Relaxed crystal structures

Zr6TcBi2 (P-62m), relaxed in r2SCAN:
{"group": "P-62m", "cell": {"a": 7.983, "c": 3.696}, "sites": [["Zr", "3f", 0.3958, 0, 0], ["Zr", "3g", 0.7571, 0, 0.5], ["Tc", "1a", 0, 0, 0], ["Bi", "2d", "1/3", "2/3", 0.5]]}

Zr6MoBi2 (P-62m), relaxed in r2SCAN:
{"group": "P-62m", "cell": {"a": 7.971, "c": 3.738}, "sites": [["Zr", "3f", 0.3963, 0, 0], ["Zr", "3g", 0.7566, 0, 0.5], ["Mo", "1a", 0, 0, 0], ["Bi", "2d", "1/3", "2/3", 0.5]]}

Ti6RuBi2 (P-62m), relaxed in r2SCAN:
{"group": "P-62m", "cell": {"a": 7.504, "c": 3.456}, "sites": [["Ti", "3f", 0.3836, 0, 0], ["Ti", "3g", 0.7572, 0, 0.5], ["Ru", "1a", 0, 0, 0], ["Bi", "2d", "1/3", "2/3", 0.5]]}

Zr6CuBi2 (P-62m), relaxed in PBEsol:
{"group": "P-62m", "cell": {"a": 7.763, "c": 3.751}, "sites": [["Zr", "3f", 0.3953, 0, 0], ["Zr", "3g", 0.7615, 0, 0.5], ["Cu", "1a", 0, 0, 0], ["Bi", "2d", "1/3", "2/3", 0.5]]}

Sc3Zr3OsBi2 (P-62m), relaxed in r2SCAN:
{"group": "P-62m", "cell": {"a": 7.946, "c": 3.832}, "sites": [["Sc", "3f", 0.3886, 0, 0], ["Zr", "3g", 0.7609, 0, 0.5], ["Os", "1a", 0, 0, 0], ["Bi", "2d", "1/3", "2/3", 0.5]]}

Zr6IrBi2 (P-62m), relaxed in r2SCAN:
{"group": "P-62m", "cell": {"a": 7.98, "c": 3.694}, "sites": [["Zr", "3f", 0.3986, 0, 0], ["Zr", "3g", 0.7549, 0, 0.5], ["Ir", "1a", 0, 0, 0], ["Bi", "2d", "1/3", "2/3", 0.5]]}

Zr6OsBi2 (I4/mmm), relaxed in r2SCAN:
{"group": "I4/mmm", "cell": {"a": 4.385, "c": 22.128}, "sites": [["Os", "2a", 0, 0, 0], ["Zr", "8g", 0, 0.5, 0.0737], ["Zr", "4e", 0, 0, 0.1892], ["Bi", "4e", 0, 0, 0.3247]]}

Zr6OsBi2 (P-6), relaxed in r2SCAN:
{"group": "P-6", "cell": {"a": 7.806, "c": 3.954}, "sites": [["Zr", "3j", 0.3885, 0.9583, 0], ["Zr", "3k", 0.7147, 0.9807, 0.5], ["Bi", "1a", 0, 0, 0], ["Os", "1d", "1/3", "2/3", 0.5], ["Bi", "1f", "2/3", "1/3", 0.5]]}
